Relaxed structures: P-62m TaN(11-20) on Fm-3m Al(100)

3 cells of TaN(11-20) on 10 of Al(100), with [1-100] along [01-2]; the film is strained by +2.1% and −1.1% in the plane and +0.0% along its normal. The learned potential PET-MAD placed the film on the substrate, for up to three pairs of terminations. DFT then relaxed up to 6 Å on each side of the interface, with the rest of the substrate held and the rest of the film rigid, and the same atoms of each slab alone.

The interface (60 Al, 45 N and 45 Ta atoms), relaxed in r2SCAN+rVV10:
150
Lattice="2.8127 8.4381 0 -8.4381 2.8127 0 0 0 38.4" pbc="T T F"
Al -1.409 1.403 7.678
Al -7.034 4.216 7.678
Al -4.221 4.216 7.678
Al -1.409 4.216 7.678
Al 1.404 4.216 7.678
Al -4.221 7.028 7.678
Al -1.409 7.028 7.678
Al 1.404 7.028 7.678
Al -4.221 9.841 7.678
Al -1.409 9.841 7.678
Al -5.628 2.811 9.708
Al -2.815 2.811 9.708
Al -0.003 2.811 9.708
Al -5.628 5.624 9.708
Al -2.815 5.624 9.708
Al -0.003 5.624 9.708
Al -5.628 8.436 9.708
Al -2.815 8.436 9.708
Al -0.003 8.436 9.708
Al 2.81 8.436 9.708
Al -4.219 1.406 11.722
Al -1.407 1.406 11.722
Al -7.032 4.219 11.722
Al -4.219 4.219 11.722
Al -1.407 4.219 11.722
Al 1.406 4.219 11.722
Al -4.219 7.032 11.722
Al -1.407 7.032 11.722
Al 1.406 7.032 11.722
Al -4.219 9.844 11.722
Al -0.001 0.014 13.734
Al -5.619 2.814 13.728
Al -2.771 2.83 13.732
Al 0.001 2.814 13.735
Al -5.666 5.61 13.733
Al -2.818 5.625 13.728
Al 0.003 5.612 13.734
Al -5.67 8.443 13.714
Al -2.813 8.439 13.699
Al 0.046 8.435 13.714
Al -1.389 7.081 15.639
Al -4.235 9.799 15.641
Al -4.139 1.391 15.675
Al -4.217 4.221 15.662
Al -4.296 7.051 15.675
Al -1.397 1.429 15.791
Al -7.071 4.18 15.845
Al 1.4 4.202 15.793
Al -1.364 4.264 15.845
Al 1.407 7.035 15.834
Al -5.581 2.731 17.488
Al -2.852 5.713 17.489
Al -2.811 8.44 17.488
Al 0.001 2.816 17.698
Al -2.953 2.996 17.781
Al -5.482 5.448 17.779
Al -0.273 6.127 17.879
Al -5.955 8.175 17.923
Al 0.336 8.713 17.924
Al -5.348 10.763 17.879
N -6.543 2.26 19.138
N -1.889 6.193 19.138
N -0.862 0.306 19.197
N -3.559 1.241 19.226
N 0.868 5.334 19.197
N -4.872 7.214 19.227
N 0.003 2.821 19.61
N -2.796 3.725 19.598
N -5.636 4.73 19.598
Ta -1.405 7.964 20.138
Ta -4.214 8.928 20.139
Ta -4.687 2.801 20.194
Ta -3.745 5.654 20.194
Ta 1.41 7.039 20.226
Ta -1.857 1.867 20.287
Ta -7.502 3.775 20.267
Ta -0.93 4.679 20.267
Ta -6.575 6.587 20.288
N -0.541 1.156 21.817
N -3.369 2.1 21.801
N -6.171 3.038 21.78
N 0.548 4.486 21.818
N -2.26 5.417 21.781
N -5.062 6.355 21.802
N 1.41 7.04 22.243
N -1.413 7.979 22.196
N -4.205 8.914 22.197
Ta 0.003 2.821 22.827
Ta -2.816 3.76 22.81
Ta -5.616 4.694 22.81
Ta -0.471 6.105 22.804
Ta -3.278 7.038 22.792
Ta -6.087 7.98 22.811
Ta 0.468 8.913 22.81
Ta -2.341 9.855 22.791
Ta -5.148 10.788 22.803
N 0.861 5.38 24.372
N -1.952 6.318 24.372
N -4.764 7.255 24.372
N 1.959 8.701 24.372
N -0.854 9.638 24.372
N -3.667 10.576 24.372
N 0.004 2.821 24.844
N -2.809 3.758 24.844
N -5.622 4.696 24.844
Ta -1.873 1.882 25.397
Ta -4.686 2.82 25.397
Ta -7.498 3.757 25.397
Ta -0.934 4.696 25.397
Ta -3.747 5.634 25.397
Ta -6.56 6.571 25.397
Ta 1.409 7.04 25.403
Ta -1.403 7.978 25.403
Ta -4.216 8.915 25.403
N -0.532 1.216 27.004
N -3.344 2.153 27.004
N -6.157 3.091 27.004
N 0.542 4.43 27.008
N -2.271 5.368 27.008
N -5.083 6.305 27.008
N 1.412 7.044 27.394
N -1.401 7.981 27.394
N -4.213 8.919 27.394
Ta -0.461 6.112 27.96
Ta -3.274 7.049 27.96
Ta -6.087 7.987 27.96
Ta 0.472 8.913 27.96
Ta -2.341 9.85 27.96
Ta -5.153 10.788 27.96
Ta 0.005 2.823 28.128
Ta -2.808 3.761 28.128
Ta -5.621 4.698 28.128
N 1.913 8.547 29.55
N -0.9 9.485 29.55
N -3.712 10.422 29.55
N 0.915 5.555 29.556
N -1.898 6.492 29.556
N -4.711 7.43 29.556
Ta -1.868 1.896 30.37
Ta -4.68 2.834 30.37
Ta -7.493 3.771 30.37
Ta -0.931 4.706 30.381
Ta -3.744 5.644 30.381
Ta -6.557 6.581 30.381
N 0.008 2.833 30.513
N -2.805 3.771 30.513
N -5.618 4.708 30.513
Ta 1.415 7.054 30.755
Ta -1.398 7.992 30.755
Ta -4.21 8.929 30.755

The strained slab of P-62m TaN(11-20) alone (45 N and 45 Ta atoms), relaxed in r2SCAN+rVV10:
90
Lattice="2.8127 8.4381 0 -8.4381 2.8127 0 0 0 25.6" pbc="T T F"
N 0.872 5.42 7.08
N -1.941 6.357 7.08
N -4.753 7.295 7.08
N 1.962 8.692 7.08
N -0.851 9.63 7.08
N -3.664 10.567 7.08
N 0.011 2.837 7.457
N -2.802 3.774 7.457
N -5.615 4.712 7.457
Ta -1.878 1.861 7.909
Ta -4.691 2.799 7.909
Ta -7.504 3.736 7.909
Ta -0.914 4.75 7.909
Ta -3.727 5.688 7.909
Ta -6.539 6.625 7.909
Ta 1.417 7.056 7.978
Ta -1.396 7.993 7.978
Ta -4.209 8.931 7.978
N -0.544 1.177 9.575
N -3.357 2.115 9.575
N -6.169 3.052 9.575
N 0.565 4.496 9.575
N -2.248 5.433 9.575
N -5.061 6.371 9.575
N 1.417 7.056 10.033
N -1.396 7.993 10.033
N -4.209 8.931 10.033
Ta 0.011 2.836 10.57
Ta -2.802 3.774 10.57
Ta -5.615 4.712 10.57
Ta -0.459 6.109 10.575
Ta -3.272 7.047 10.575
Ta -6.085 7.984 10.575
Ta 0.48 8.94 10.574
Ta -2.332 9.877 10.574
Ta -5.145 10.815 10.574
N 0.868 5.396 12.146
N -1.945 6.333 12.146
N -4.757 7.271 12.146
N 1.966 8.716 12.145
N -0.847 9.654 12.145
N -3.66 10.591 12.145
N 0.011 2.836 12.617
N -2.802 3.773 12.617
N -5.615 4.711 12.617
Ta -1.866 1.898 13.171
Ta -4.679 2.835 13.171
Ta -7.491 3.773 13.171
Ta -0.927 4.711 13.171
Ta -3.74 5.649 13.171
Ta -6.553 6.586 13.171
Ta 1.416 7.056 13.176
Ta -1.396 7.993 13.176
Ta -4.209 8.931 13.176
N -0.525 1.231 14.778
N -3.337 2.169 14.778
N -6.15 3.106 14.778
N 0.549 4.445 14.781
N -2.264 5.383 14.781
N -5.076 6.32 14.781
N 1.419 7.059 15.168
N -1.393 7.997 15.168
N -4.206 8.934 15.168
Ta -0.454 6.127 15.733
Ta -3.267 7.064 15.733
Ta -6.08 8.002 15.733
Ta 0.479 8.928 15.733
Ta -2.334 9.866 15.733
Ta -5.146 10.803 15.733
Ta 0.012 2.839 15.901
Ta -2.801 3.776 15.901
Ta -5.614 4.714 15.901
N 0.922 5.57 17.33
N -1.891 6.508 17.33
N -4.704 7.445 17.33
N 1.92 8.562 17.323
N -0.893 9.5 17.323
N -3.705 10.438 17.323
Ta -1.861 1.912 18.144
Ta -4.673 2.849 18.144
Ta -7.486 3.787 18.144
Ta -0.924 4.721 18.154
Ta -3.737 5.659 18.154
Ta -6.55 6.597 18.154
N 0.015 2.848 18.286
N -2.798 3.786 18.286
N -5.611 4.723 18.286
Ta 1.422 7.069 18.529
Ta -1.391 8.007 18.529
Ta -4.204 8.944 18.529
